Cu4SnN4 (P-43m)

The formula and the starting structure were drawn at random, so another structure may well be more stable.

Method
PBEsol: plane-wave DFT (GPAW), gave the structure
PET-OMat-S: machine-learned potential, relaxed for itself

Computing times, on virtual CPUs of a shared server
Method | k-points | One run
PBEsol (GPAW) | 7×7×7 | 1.8 min on 4 CPUs
r2SCAN (VASP) | 7×7×7 | not given
PET-OMat-S | n/a | under 1 s on 1 CPU
One run is the wall time to compute the 9-atom cell from scratch, at fixed geometry with those k-points, plus any analysis of its bands, orbitals and charges, which differs between methods.

The density of states is a broadened average over interpolated bands, and can be 20% or more from the value at the Fermi level itself.

Structure
The crystal is cubic (P-43m). Its primitive cell in JSON:
{"lattice_angstrom": [[4.7431, 0.0, 0.0], [0.0, 4.7431, 0.0], [0.0, 0.0, 4.7431]], "species": ["N", "N", "N", "N", "Cu", "Cu", "Cu", "Cu", "Sn"], "fractional": [[0.7556, 0.7556, 0.2444], [0.2444, 0.2444, 0.2444], [0.2444, 0.7556, 0.7556], [0.7556, 0.2444, 0.7556], [0.5, 0.0, 0.0], [0.0, 0.0, 0.0], [0.0, 0.0, 0.5], [0.0, 0.5, 0.0], [0.5, 0.5, 0.5]]}

Properties
Formation energy (eV/atom): PBEsol gives 0.701, PET-OMat-S gives 0.699
Volume per atom (Å³): PBEsol gives 11.86, PET-OMat-S gives 12.15
Bulk modulus (GPa): PET-OMat-S gives 142
Density of states at E_F (states/eV per atom): PBEsol gives 0.71

It has no band gap in PBEsol, and the states at the Fermi level are mainly Cu d and N p.

Stability
At 0 K, PET-OMat-S finds no imaginary vibration in a supercell of 72 atoms. In PBEsol it is unstable against its elements.